Relaxed point defects in Ca3Al2Cu2S2O5 (I4/mmm)

Each is one defect in a periodic cell, named by the atoms that it adds and removes. Nearby atoms may have rearranged, and its site needn't be the most stable one. Unless it was free, the lattice is the bulk crystal's, which may come from another functional.

Al in place of one O atom (Al19Ca27Cu18O44S18, charge +1), relaxed in r2SCAN:
126
Lattice="11.1223 0 0 0 11.1223 0 5.5612 5.5612 12.7978" pbc="T T T"
O 3.68 0.005 0.009
O 3.83 7.49 0.002
Ca 5.59 9.322 0.047
O 9.294 3.828 1.541
Al 11.105 10.943 1.631
Al 7.401 3.714 1.661
Al 11.213 3.904 1.687
Al 3.718 3.661 1.767
Al 7.426 7.409 1.763
Al 11.127 7.411 1.757
Al 3.753 7.452 1.785
Al 3.682 11.178 1.782
Al 7.518 11.178 1.775
Al 9.716 1.983 2.018
O 3.761 5.545 1.992
O 7.373 5.525 2.031
O 1.908 7.438 1.991
O 9.251 7.364 2.026
O 7.498 9.326 1.993
O 1.742 11.208 2.029
O 5.662 11.242 1.988
O 3.676 1.841 2.134
O 5.584 3.603 2.063
O 1.86 3.675 2.082
O 5.59 7.469 2.118
O 3.734 9.351 2.084
O 7.767 1.934 2.215
O 11.17 5.624 2.183
O 11.1 9.199 2.152
O 9.388 11.229 2.364
Ca 5.574 5.537 3.519
Ca 9.27 5.509 3.499
Ca 1.903 5.581 3.55
Ca 1.851 9.285 3.531
Ca 5.601 9.324 3.523
Ca 1.725 1.895 3.562
Ca 5.583 1.856 3.562
Ca 9.281 9.228 3.585
Ca 9.204 12.885 4.509
S 3.7 3.719 4.911
S 3.717 7.424 4.88
S 7.432 7.389 4.891
S 11.142 7.398 4.933
S 3.688 11.132 4.888
S 7.397 3.735 4.999
S 7.332 11.028 5.025
S 11.129 3.746 5.083
S 11.157 11.085 5.067
Cu 5.511 3.714 6.432
Cu 3.716 5.577 6.383
Cu 7.403 5.572 6.433
Cu 5.565 7.408 6.359
Cu 9.272 7.365 6.374
Cu 13.014 7.415 6.4
Cu 3.71 9.275 6.368
Cu 3.674 12.969 6.36
Cu 13.016 3.743 6.466
Cu 11.171 5.602 6.478
Cu 7.414 9.185 6.474
Cu 11.135 9.187 6.46
Cu 5.499 11.109 6.469
Cu 13.006 11.101 6.458
Cu 9.289 3.815 6.577
Cu 9.268 10.985 6.572
Cu 7.307 12.974 6.567
Cu 11.237 12.998 6.571
S 5.564 5.578 7.896
S 13.011 5.585 7.949
S 5.543 9.235 7.909
S 9.266 9.193 7.943
S 13.006 9.259 7.922
S 5.499 12.969 7.915
S 9.255 12.958 7.871
S 9.263 5.606 7.978
S 13.032 12.977 7.971
Ca 14.856 7.417 9.129
Ca 11.114 7.388 9.235
Ca 7.45 11.141 9.246
Ca 11.106 11.115 9.245
Ca 14.818 11.118 9.246
Ca 7.436 14.814 9.241
Ca 14.812 14.816 9.218
Ca 7.407 7.385 9.269
Ca 11.141 14.861 9.277
O 14.852 5.575 10.648
O 12.997 7.421 10.628
O 11.079 9.239 10.627
O 7.45 9.276 10.618
O 5.579 11.158 10.603
O 11.13 12.986 10.644
O 5.545 14.757 10.55
O 7.399 5.516 10.748
O 12.944 11.104 10.738
O 9.288 14.844 10.726
O 11.141 5.578 10.826
O 5.589 7.411 10.84
O 9.25 7.386 10.757
O 14.852 9.3 10.785
O 9.288 11.135 10.815
O 7.46 12.988 10.803
O 14.8 12.952 10.799
O 12.992 14.839 10.795
Al 12.903 9.275 10.938
Al 5.567 5.458 10.969
Al 9.257 5.554 11.023
Al 12.988 5.559 10.992
Al 5.636 9.339 10.973
Al 9.265 9.254 10.981
Al 5.574 12.964 10.971
Al 9.323 13.001 11.014
Al 12.94 12.96 10.996
Ca 14.784 7.444 12.171
Ca 14.781 14.699 12.636
Ca 11.048 7.398 12.684
Ca 7.359 7.453 12.728
O 12.759 9.17 12.707
O 5.837 9.539 12.723
Ca 14.835 11.127 12.656
Ca 7.54 11.21 12.731
Ca 7.475 14.776 12.704
O 5.521 16.218 12.703
O 13.142 5.678 12.789
O 9.268 9.207 12.776
Ca 11.105 11.114 12.787
O 5.562 12.953 12.767
O 12.893 12.954 12.783

Al in place of one O atom (Al19Ca27Cu18O44S18, charge +3), loosely relaxed in r2SCAN:
126
Lattice="11.1223 0 0 0 11.1223 0 5.5612 5.5612 12.7978" pbc="T T T"
Ca 5.544 5.565 0.017
Ca 5.544 9.264 0.014
Al 7.428 3.722 1.746
Al 11.173 3.925 1.704
Al 11.133 7.414 1.748
Al 11.173 10.903 1.702
Al 7.426 11.105 1.745
Al 3.698 3.654 1.767
Al 3.727 7.415 1.773
Al 7.434 7.414 1.757
Al 3.698 11.174 1.766
Al 9.536 1.852 2.006
O 5.618 3.608 1.976
O 3.729 5.501 2.022
O 7.453 5.521 2.026
O 1.901 7.413 2.016
O 9.257 7.414 2.021
O 3.728 9.328 2.021
O 7.451 9.307 2.026
O 5.617 11.221 1.978
O 1.774 3.614 2.059
O 11.128 5.63 2.138
O 5.578 7.413 2.083
O 11.129 9.199 2.137
O 1.774 11.215 2.058
O 3.692 1.853 2.155
O 7.715 1.852 2.187
O 9.381 3.622 2.227
O 9.379 11.204 2.223
Ca 5.573 5.54 3.515
Ca 1.888 5.574 3.536
Ca 1.888 9.254 3.535
Ca 5.571 9.288 3.514
Ca 1.843 1.854 3.604
Ca 5.569 1.855 3.558
Ca 9.271 5.607 3.578
Ca 9.272 9.222 3.576
Ca 9.175 12.982 4.569
S 3.707 3.711 4.899
S 3.723 7.416 4.883
S 7.426 7.42 4.897
S 11.136 7.417 4.926
S 3.708 11.117 4.897
S 7.371 3.75 4.997
S 11.135 3.716 5.005
S 7.369 11.084 4.994
S 11.133 11.117 5.002
Cu 5.508 3.719 6.438
Cu 13.001 3.725 6.425
Cu 3.712 5.563 6.374
Cu 7.409 5.613 6.428
Cu 11.156 5.618 6.423
Cu 5.557 7.415 6.362
Cu 9.271 7.415 6.4
Cu 13.019 7.414 6.383
Cu 7.407 9.227 6.43
Cu 11.154 9.219 6.424
Cu 3.712 9.269 6.375
Cu 5.508 11.109 6.444
Cu 12.999 11.095 6.426
Cu 3.687 12.971 6.367
Cu 9.293 3.852 6.563
Cu 9.291 10.987 6.561
Cu 7.284 12.974 6.576
Cu 11.231 12.976 6.575
S 9.256 12.978 7.832
S 5.569 5.575 7.895
S 12.985 5.561 7.902
S 5.568 9.254 7.897
S 12.983 9.266 7.904
S 5.502 12.977 7.938
S 9.278 5.612 7.963
S 9.278 9.222 7.961
S 13.026 12.973 7.95
Ca 14.841 7.414 9.085
Ca 7.408 7.415 9.25
Ca 11.134 7.415 9.248
Ca 7.433 11.126 9.243
Ca 14.823 11.122 9.218
Ca 7.433 14.827 9.242
Ca 14.823 14.83 9.218
Ca 11.137 11.096 9.272
Ca 11.137 14.856 9.27
O 7.417 5.54 10.735
O 14.853 5.569 10.654
O 9.258 7.416 10.724
O 13.002 7.415 10.658
O 7.417 9.29 10.734
O 14.854 9.26 10.653
O 5.563 11.157 10.658
O 11.129 12.976 10.652
O 5.563 14.795 10.657
O 11.134 5.582 10.805
O 5.595 7.415 10.798
O 11.135 9.247 10.806
O 9.287 11.115 10.769
O 12.987 11.11 10.768
O 7.457 12.976 10.768
O 14.811 12.977 10.791
O 9.287 14.837 10.769
O 12.986 14.841 10.769
Al 5.587 5.503 10.959
Al 9.272 5.568 11.004
Al 12.974 5.551 10.982
Al 5.587 9.327 10.96
Al 9.272 9.262 11.005
Al 12.975 9.279 10.984
Al 5.575 12.976 10.97
Al 9.319 12.976 11
Al 12.944 12.975 10.988
Ca 14.819 7.414 12.121
Ca 7.439 7.414 12.648
Ca 14.805 11.201 12.6
Ca 14.805 14.751 12.601
Ca 11.08 7.415 12.68
Ca 7.484 11.18 12.658
Ca 7.484 14.772 12.657
O 9.224 5.634 12.791
O 13.131 5.651 12.779
O 9.223 9.195 12.792
O 13.134 9.178 12.78
O 16.645 9.451 12.752
O 5.582 12.975 12.764
O 9.357 12.975 12.787
O 12.905 12.975 12.777
O 16.645 16.5 12.751

Al in place of one O atom (Al19Ca27Cu18O44S18, charge +5), loosely relaxed in r2SCAN:
126
Lattice="11.1223 0 0 0 11.1223 0 5.5612 5.5612 12.7978" pbc="T T T"
O 11.087 7.413 0.018
O 10.672 0.446 0.195
O 10.672 3.259 0.196
O 7.969 1.853 1.622
Al 9.78 1.853 1.58
Al 7.258 3.658 1.555
Al 7.258 11.171 1.554
Al 11.291 3.968 1.729
Al 7.509 7.415 1.719
Al 11.29 10.86 1.729
Al 3.788 3.646 1.753
Al 3.797 7.415 1.771
Al 11.107 7.415 1.762
Al 3.788 11.183 1.753
O 1.845 3.588 1.921
O 7.658 5.354 1.932
O 7.657 9.474 1.932
O 1.844 11.241 1.921
O 3.785 5.506 2.035
O 11.137 5.63 2.047
O 1.924 7.415 2.024
O 11.136 9.199 2.045
O 3.785 9.324 2.035
O 5.623 3.541 2.123
O 5.701 7.414 2.057
O 9.262 7.414 2.146
O 5.622 11.288 2.122
O 3.677 1.853 2.185
O 10.016 3.21 2.639
O 10.015 11.618 2.639
Ca 5.653 5.523 3.514
Ca 5.653 9.307 3.514
Ca 9.319 5.515 3.608
Ca 1.947 5.603 3.578
Ca 1.946 9.228 3.577
Ca 9.32 9.314 3.608
Ca 1.927 1.854 3.708
Ca 5.508 1.852 3.723
Ca 9.382 12.975 4.37
S 3.73 3.717 4.937
S 3.753 7.417 4.885
S 7.437 7.416 4.864
S 11.147 7.416 4.921
S 3.729 11.116 4.936
S 7.431 3.698 4.965
S 7.43 11.131 4.965
S 11.244 3.743 5.162
S 11.243 11.088 5.163
Cu 5.573 3.729 6.427
Cu 3.728 5.584 6.382
Cu 7.401 5.594 6.398
Cu 5.595 7.417 6.356
Cu 9.249 7.412 6.377
Cu 13.009 7.415 6.378
Cu 7.403 9.234 6.405
Cu 3.724 9.253 6.384
Cu 5.571 11.095 6.428
Cu 3.758 12.981 6.447
Cu 13.088 3.71 6.538
Cu 9.26 3.791 6.548
Cu 11.118 5.637 6.478
Cu 11.119 9.192 6.481
Cu 9.263 11.038 6.547
Cu 13.087 11.127 6.537
Cu 7.342 12.972 6.556
Cu 11.219 12.983 6.617
S 5.565 5.561 7.891
S 12.984 5.575 7.925
S 5.564 9.268 7.892
S 12.983 9.255 7.925
S 9.231 12.976 7.927
S 9.183 5.594 7.955
S 9.184 9.234 7.954
S 5.549 12.976 7.986
S 13.049 12.977 8.007
Ca 14.827 7.413 9.009
Ca 11.026 7.414 9.107
Ca 11.054 11.133 9.164
Ca 14.849 11.113 9.217
Ca 11.054 14.82 9.164
Ca 14.849 14.84 9.216
Ca 7.34 7.413 9.279
Ca 7.331 11.089 9.308
Ca 7.33 14.863 9.308
O 12.853 7.414 10.527
O 11.045 5.534 10.616
O 11.045 9.295 10.616
O 14.757 5.561 10.662
O 5.439 7.414 10.654
O 9.23 7.414 10.721
O 14.757 9.267 10.663
O 12.931 11.148 10.676
O 11.071 12.976 10.712
O 14.83 12.976 10.74
O 12.931 14.803 10.676
Al 12.87 5.511 10.784
Al 12.87 9.317 10.785
O 9.186 11.117 10.776
O 7.362 12.976 10.787
O 9.186 14.834 10.775
Al 9.242 12.976 10.947
Al 12.937 12.976 10.888
O 7.33 5.612 10.997
Al 9.224 5.562 10.99
O 7.33 9.218 10.998
Al 9.224 9.267 10.99
O 5.51 11.048 10.953
O 5.51 14.903 10.956
Al 5.474 5.631 11.105
Al 5.474 9.198 11.104
Al 5.527 12.975 11.067
Ca 14.474 7.414 11.967
Ca 11.062 7.414 12.387
Ca 11.084 11.151 12.548
Ca 14.692 11.194 12.547
Ca 11.084 14.8 12.547
Ca 14.692 14.757 12.546
O 12.867 5.594 12.609
O 12.867 9.235 12.61
Ca 7.609 7.414 12.732
Ca 7.548 11.264 12.7
O 12.996 12.975 12.728
Ca 7.547 14.687 12.698
O 9.405 5.629 12.776
O 9.405 9.2 12.777
O 9.313 12.976 12.769

Al in place of one O atom (Al19Ca27Cu18O44S18, charge -1), loosely relaxed in r2SCAN:
126
Lattice="11.1223 0 0 0 11.1223 0 5.5612 5.5612 12.7978" pbc="T T T"
Ca 1.892 5.571 0.013
Ca 1.93 9.184 0.043
Ca 9.22 9.234 0.009
Ca 5.521 9.324 0.02
Al 10.569 4.18 1.649
Al 7.298 3.733 1.715
Al 7.315 7.452 1.725
Al 11.235 10.962 1.719
Al 3.745 11.094 1.736
Al 7.447 11.126 1.734
Al 3.743 3.565 1.76
O 7.163 5.622 1.759
Al 3.747 7.383 1.758
Al 11.087 7.434 1.76
Al 11.617 2.229 1.89
O 9.17 7.395 1.943
O 7.462 1.85 1.98
O 1.941 3.505 2.012
O 3.695 5.484 1.977
O 1.9 7.397 1.966
O 3.818 9.235 1.957
O 1.959 10.858 1.993
O 5.606 11.113 2.019
O 9.307 11.125 1.955
O 5.542 3.628 2.15
O 7.413 9.287 2.075
O 3.749 1.746 2.193
O 5.53 7.435 2.201
O 11.1 9.176 2.236
O 8.949 4.014 2.274
O 11.087 5.724 2.327
Ca 5.631 1.796 3.536
Ca 9.33 1.934 3.503
Ca 1.857 5.436 3.501
Ca 5.526 5.535 3.503
Ca 1.899 9.189 3.543
Ca 5.573 9.286 3.531
Ca 9.251 9.297 3.535
Ca 9.193 5.711 3.713
Ca 2.087 1.724 3.892
S 7.402 3.743 4.949
S 3.684 7.366 4.9
S 7.393 7.435 4.937
S 7.463 11.133 4.901
S 3.737 3.694 4.973
S 11.142 3.71 4.988
S 11.104 7.429 5.005
S 3.783 11.018 4.989
S 11.162 11.09 4.981
Cu 5.604 3.706 6.434
Cu 9.273 3.723 6.409
Cu 3.717 5.541 6.431
Cu 11.105 5.552 6.447
Cu 5.537 7.402 6.394
Cu 12.986 7.386 6.423
Cu 7.418 9.29 6.41
Cu 5.625 11.117 6.447
Cu 9.3 11.1 6.42
Cu 7.466 12.97 6.381
Cu 11.105 12.968 6.399
Cu 12.97 3.726 6.466
Cu 7.412 5.576 6.463
Cu 9.248 7.437 6.473
Cu 3.702 9.208 6.455
Cu 11.13 9.267 6.458
Cu 12.992 11.081 6.465
Cu 3.739 12.949 6.451
S 5.558 5.588 7.93
S 13.006 5.585 7.946
S 5.577 9.239 7.901
S 5.59 12.974 7.869
S 9.255 12.968 7.915
S 12.999 12.955 7.906
S 9.233 5.586 7.965
S 12.999 9.236 7.954
S 9.225 9.266 7.96
Ca 11.127 7.406 9.219
Ca 11.122 11.105 9.228
Ca 14.799 11.148 9.226
Ca 7.442 14.803 9.246
Ca 11.097 14.848 9.188
Ca 14.828 14.81 9.225
Ca 7.344 7.441 9.269
Ca 14.874 7.409 9.305
Ca 7.444 11.126 9.269
O 5.552 11.202 10.466
O 5.577 14.757 10.52
O 11.095 12.987 10.584
O 12.945 14.851 10.597
O 7.41 5.567 10.733
O 11.122 5.588 10.683
O 9.224 7.42 10.652
O 13.009 7.383 10.732
O 11.142 9.228 10.652
O 14.804 9.302 10.676
O 14.857 5.522 10.76
O 9.309 11.088 10.771
O 12.93 11.148 10.795
O 7.46 12.949 10.8
O 14.773 12.988 10.818
O 9.275 14.832 10.758
Al 9.293 5.545 10.946
Al 12.976 5.532 10.948
O 5.544 7.438 10.94
O 7.375 9.313 10.922
Al 12.893 13.047 10.946
Al 5.574 5.435 11.029
Al 12.97 9.246 10.972
Al 9.309 9.255 10.999
Al 5.564 12.972 10.99
Al 9.3 12.969 10.997
Al 5.488 9.423 11.092
Ca 7.583 7.338 12.442
Ca 14.489 11.342 12.638
O 9.351 5.629 12.739
Ca 14.838 7.263 12.694
Ca 11.208 7.351 12.725
O 12.916 9.209 12.744
O 16.396 10.079 12.739
Ca 11.079 11.093 12.745
O 12.8 13.154 12.733
O 12.958 16.617 12.74
O 9.433 9.119 12.776
O 9.402 12.935 12.774
O 5.57 13.031 12.778
O 5.576 16.174 12.751

Al in place of one O atom (Al19Ca27Cu18O44S18, charge -3), loosely relaxed in r2SCAN:
126
Lattice="11.1223 0 0 0 11.1223 0 5.5612 5.5612 12.7978" pbc="T T T"
O 3.691 0.002 0.001
O 7.255 0.004 -0.001
Ca 1.88 1.879 0.006
Ca 1.83 5.565 0.005
Ca 5.522 5.558 -0.001
O 3.82 7.297 0
O 7.266 7.252 0
O 0.019 7.392 0.002
Ca 1.881 9.243 0.001
Ca 5.548 9.33 0.006
Al 10.858 11.114 0.004
Al 3.73 3.726 1.769
Al 11.135 3.675 1.809
Al 7.368 3.753 1.776
Al 3.731 7.393 1.77
Al 7.363 7.363 1.78
Al 11.135 7.445 1.811
Al 3.686 11.12 1.816
Al 7.473 11.12 1.787
O 3.729 1.874 2.001
O 7.4 1.893 1.97
O 1.885 3.733 2.005
O 9.241 3.747 1.97
O 1.887 7.388 2.008
O 9.239 7.374 1.969
O 3.74 9.244 1.998
O 7.391 9.226 1.963
O 5.552 3.72 2.141
O 3.723 5.558 2.123
O 11.13 5.562 2.095
O 5.551 7.391 2.149
O 5.56 11.124 2.122
O 7.387 5.558 2.176
Al 11.151 11.101 2.225
O 11.137 1.963 2.477
O 11.137 9.149 2.506
O 1.958 11.113 2.453
O 9.148 11.116 2.553
Ca 5.571 1.846 3.521
Ca 1.856 5.557 3.521
Ca 9.275 5.557 3.52
Ca 5.57 9.274 3.52
Ca 1.928 1.919 3.613
Ca 9.205 1.93 3.604
Ca 5.544 5.555 3.591
Ca 1.934 9.196 3.625
Ca 9.198 9.185 3.613
S 3.713 3.711 4.918
S 7.407 3.71 4.921
S 11.117 3.743 4.923
S 3.713 7.408 4.916
S 7.405 7.409 4.91
S 11.114 7.369 4.942
S 3.744 11.129 4.936
S 7.371 11.127 4.951
S 11.133 11.124 4.989
Cu 5.554 3.68 6.434
Cu 9.27 3.709 6.393
Cu 12.975 3.698 6.388
Cu 11.118 5.548 6.394
Cu 3.684 5.558 6.435
Cu 7.437 5.56 6.426
Cu 5.556 7.444 6.43
Cu 9.263 7.408 6.405
Cu 12.979 7.423 6.401
Cu 11.125 9.244 6.365
Cu 3.704 9.277 6.392
Cu 7.418 9.266 6.395
Cu 5.561 11.14 6.407
Cu 9.248 11.127 6.359
Cu 13.001 11.128 6.375
Cu 3.71 12.978 6.409
Cu 7.411 12.984 6.412
Cu 11.126 13.005 6.364
S 5.571 5.562 7.807
S 12.928 5.558 7.84
S 9.299 5.558 7.868
S 5.559 9.316 7.857
S 9.278 9.276 7.878
S 12.968 9.279 7.89
S 5.558 12.945 7.881
S 9.275 12.975 7.874
S 12.971 12.974 7.885
Ca 7.492 7.485 9.178
Ca 14.756 7.503 9.17
Ca 11.102 11.127 9.205
Ca 7.482 14.772 9.194
Ca 14.766 14.755 9.193
Ca 11.13 7.41 9.278
Ca 7.418 11.127 9.275
Ca 14.836 11.128 9.277
Ca 11.129 14.84 9.276
O 14.707 5.576 10.233
O 5.564 7.535 10.294
O 5.567 14.722 10.328
O 7.511 5.574 10.36
Al 5.564 5.597 10.578
O 12.943 11.125 10.62
O 11.111 12.965 10.65
O 11.124 5.561 10.675
O 11.112 9.292 10.653
O 5.571 11.121 10.703
O 9.281 11.125 10.673
O 9.302 7.439 10.798
O 12.954 7.459 10.827
O 7.446 9.289 10.786
O 14.8 9.315 10.826
O 14.8 12.932 10.832
O 7.445 12.955 10.788
O 9.292 14.812 10.798
O 12.964 14.791 10.828
Al 9.245 5.565 10.983
Al 13.034 5.564 11.008
Al 5.574 9.24 10.985
Al 9.291 9.29 11.026
Al 12.927 9.32 11.015
Al 12.925 12.928 11.018
Al 5.573 13.008 10.99
Al 9.29 12.959 11.028
Ca 11.115 7.356 12.791
Ca 14.674 7.653 12.785
O 5.578 9.285 12.796
O 9.378 9.385 12.796
O 12.838 9.431 12.796
Ca 14.896 11.115 12.791
Ca 14.665 14.569 12.796

Al in place of one O atom (Al19Ca27Cu18O44S18, charge +2, atomic moments summing to 0.5 μB), loosely relaxed in r2SCAN:
126
Lattice="11.1223 0 0 0 11.1223 0 5.5612 5.5612 12.7978" pbc="T T T"
Ca 5.556 5.546 0.041
Ca 5.556 9.283 0.038
Al 11.166 3.918 1.71
Al 11.167 10.912 1.71
Al 3.701 3.653 1.772
Al 7.453 3.705 1.751
Al 3.737 7.415 1.779
Al 7.425 7.414 1.763
Al 11.139 7.416 1.759
Al 7.45 11.123 1.751
Al 3.702 11.176 1.772
Al 9.599 1.85 1.918
O 1.79 3.637 2.05
O 5.623 3.604 1.986
O 3.741 5.503 2.024
O 7.435 5.527 2.022
O 1.912 7.414 2.017
O 9.254 7.416 2.01
O 3.742 9.325 2.023
O 7.431 9.301 2.02
O 1.792 11.191 2.049
O 5.622 11.225 1.989
O 5.576 7.413 2.1
O 3.686 1.854 2.152
O 9.356 3.68 2.169
O 11.139 5.636 2.159
O 11.141 9.195 2.16
O 9.352 11.143 2.161
O 7.727 1.853 2.254
Ca 5.579 5.532 3.516
Ca 1.891 5.57 3.536
Ca 1.892 9.259 3.536
Ca 5.578 9.297 3.515
Ca 1.781 1.853 3.567
Ca 5.581 1.854 3.552
Ca 9.27 5.599 3.566
Ca 9.269 9.232 3.565
Ca 9.181 12.979 4.45
S 3.705 3.71 4.894
S 3.722 7.415 4.889
S 7.427 7.418 4.895
S 11.137 7.417 4.931
S 3.706 11.117 4.894
S 11.127 3.729 5.015
S 7.374 3.757 5.002
S 7.374 11.077 5.001
S 11.126 11.101 5.014
Cu 5.512 3.714 6.436
Cu 12.998 3.721 6.424
Cu 3.711 5.554 6.375
Cu 7.411 5.609 6.437
Cu 11.147 5.61 6.427
Cu 5.56 7.414 6.363
Cu 9.27 7.414 6.4
Cu 13.011 7.413 6.391
Cu 7.409 9.227 6.437
Cu 11.147 9.224 6.43
Cu 3.711 9.274 6.375
Cu 5.513 11.114 6.443
Cu 12.997 11.098 6.426
Cu 3.684 12.971 6.36
Cu 7.319 12.976 6.549
Cu 11.215 12.973 6.549
Cu 9.283 3.818 6.552
Cu 9.283 11.01 6.554
S 5.565 5.577 7.898
S 12.987 5.561 7.908
S 5.565 9.252 7.9
S 12.986 9.265 7.911
S 5.514 12.977 7.922
S 9.26 12.976 7.867
S 13.019 12.973 7.944
S 9.272 5.603 7.958
S 9.272 9.226 7.959
Ca 14.84 7.415 9.094
Ca 11.12 7.416 9.243
Ca 7.437 11.135 9.248
Ca 14.822 11.132 9.224
Ca 7.438 14.819 9.247
Ca 14.822 14.821 9.225
Ca 7.41 7.416 9.258
Ca 11.129 11.102 9.273
Ca 11.129 14.85 9.272
O 12.983 7.416 10.638
O 5.564 11.167 10.635
O 5.565 14.787 10.634
O 7.421 5.537 10.725
O 14.852 5.555 10.661
O 9.255 7.416 10.732
O 7.421 9.295 10.724
O 14.853 9.276 10.66
O 11.129 12.976 10.654
O 11.125 5.581 10.78
O 5.607 7.416 10.81
O 11.126 9.25 10.784
O 9.285 11.117 10.777
O 12.983 11.114 10.764
O 7.458 12.977 10.785
O 14.809 12.977 10.808
O 9.285 14.836 10.776
O 12.981 14.839 10.766
Al 5.593 5.491 10.967
Al 12.962 5.548 10.977
Al 9.27 5.567 11.006
Al 5.593 9.34 10.967
Al 9.269 9.265 11.007
Al 12.963 9.284 10.977
Al 5.575 12.977 10.98
Al 9.321 12.976 11.011
Al 12.941 12.976 10.998
Ca 14.801 7.416 12.087
Ca 14.802 11.189 12.638
Ca 14.801 14.766 12.641
Ca 7.418 7.415 12.674
Ca 11.085 7.416 12.684
O 5.573 9.522 12.748
Ca 7.487 11.176 12.686
Ca 7.487 14.778 12.685
O 5.575 16.43 12.748
O 9.237 5.633 12.793
O 13.073 5.647 12.772
O 9.233 9.198 12.793
O 13.078 9.184 12.772
O 5.587 12.976 12.773
O 9.371 12.976 12.796
O 12.892 12.975 12.783

Al in place of one O atom (Al19Ca27Cu18O44S18, charge +4, atomic moments summing to 0.5 μB), loosely relaxed in r2SCAN:
126
Lattice="11.1223 0 0 0 11.1223 0 5.5612 5.5612 12.7978" pbc="T T T"
Al 7.201 3.71 1.681
Al 11.249 3.958 1.687
Al 11.108 7.414 1.739
Al 11.244 10.87 1.686
Al 7.206 11.119 1.682
Al 9.285 1.855 1.773
Al 3.643 3.657 1.751
Al 3.696 7.416 1.763
Al 7.457 7.414 1.76
Al 3.644 11.173 1.751
O 5.498 3.636 1.998
O 7.535 5.423 2.031
O 3.684 5.523 2.027
O 1.86 7.415 2.025
O 3.684 9.309 2.029
O 7.534 9.403 2.027
O 5.502 11.195 1.999
O 1.77 3.57 2.123
O 11.091 5.631 2.085
O 5.612 7.415 2.055
O 9.243 7.413 2.084
O 11.091 9.198 2.086
O 1.765 11.262 2.119
O 3.672 1.853 2.155
O 7.564 1.857 2.192
O 9.821 3.311 2.521
O 9.805 11.509 2.512
Ca 5.555 5.554 3.521
Ca 5.555 9.277 3.521
Ca 5.508 1.854 3.614
Ca 9.293 5.545 3.605
Ca 1.878 5.593 3.568
Ca 1.876 9.239 3.567
Ca 9.293 9.281 3.605
Ca 1.928 1.854 3.728
Ca 9.341 12.974 4.424
S 3.728 3.722 4.931
S 3.718 7.418 4.885
S 7.426 7.415 4.875
S 11.138 7.415 4.924
S 3.727 11.113 4.929
S 7.409 3.721 4.974
S 7.41 11.106 4.97
S 11.21 3.726 5.114
S 11.209 11.106 5.112
Cu 5.58 7.419 6.344
Cu 5.554 3.717 6.431
Cu 3.73 5.583 6.383
Cu 7.414 5.59 6.401
Cu 9.263 7.413 6.382
Cu 13.009 7.415 6.387
Cu 7.413 9.239 6.407
Cu 3.727 9.259 6.383
Cu 5.553 11.112 6.431
Cu 3.724 12.98 6.42
Cu 13.059 3.733 6.494
Cu 11.15 5.631 6.463
Cu 11.149 9.2 6.463
Cu 13.054 11.107 6.494
Cu 7.357 12.969 6.525
Cu 9.291 3.801 6.556
Cu 9.29 11.023 6.554
Cu 11.243 12.984 6.623
S 5.574 5.572 7.878
S 12.998 5.575 7.928
S 9.271 9.225 7.95
S 5.572 9.259 7.879
S 12.998 9.256 7.926
S 5.547 12.975 7.933
S 9.269 12.973 7.9
S 9.271 5.602 7.95
S 13.049 12.977 8.006
Ca 14.85 7.415 9.023
Ca 7.414 7.413 9.188
Ca 11.117 7.414 9.206
Ca 7.419 11.122 9.212
Ca 11.133 11.102 9.244
Ca 14.838 11.124 9.206
Ca 7.419 14.829 9.211
Ca 11.133 14.848 9.245
Ca 14.838 14.828 9.205
O 14.846 5.549 10.634
O 12.975 7.414 10.611
O 14.847 9.279 10.636
O 7.411 5.544 10.702
O 5.596 7.414 10.689
O 9.256 7.414 10.727
O 7.412 9.284 10.699
O 5.567 11.143 10.702
O 11.124 12.975 10.719
O 5.566 14.808 10.7
O 11.116 5.574 10.81
O 11.116 9.255 10.81
O 9.277 11.122 10.76
O 12.972 11.108 10.785
O 7.434 12.975 10.761
O 14.815 12.975 10.765
O 9.278 14.829 10.758
O 12.971 14.842 10.788
Al 5.588 5.515 10.936
Al 5.59 9.313 10.938
Al 9.248 5.557 10.975
Al 12.964 5.557 10.956
Al 9.248 9.271 10.975
Al 12.964 9.272 10.956
Al 5.561 12.975 10.967
Al 9.286 12.976 10.957
Al 12.961 12.974 10.977
Ca 14.835 7.413 11.94
Ca 7.444 7.413 12.539
Ca 11.001 7.413 12.554
Ca 7.481 11.209 12.605
Ca 14.79 11.193 12.578
Ca 7.48 14.743 12.604
Ca 14.789 14.757 12.577
Ca 11.049 11.183 12.66
Ca 11.051 14.769 12.662
O 9.173 5.616 12.77
O 13.112 5.692 12.771
O 13.111 9.14 12.771
O 9.172 9.212 12.77
O 5.545 9.31 12.757
O 5.549 12.977 12.758
O 9.312 12.977 12.767
O 12.961 12.973 12.781
O 16.662 16.637 12.756
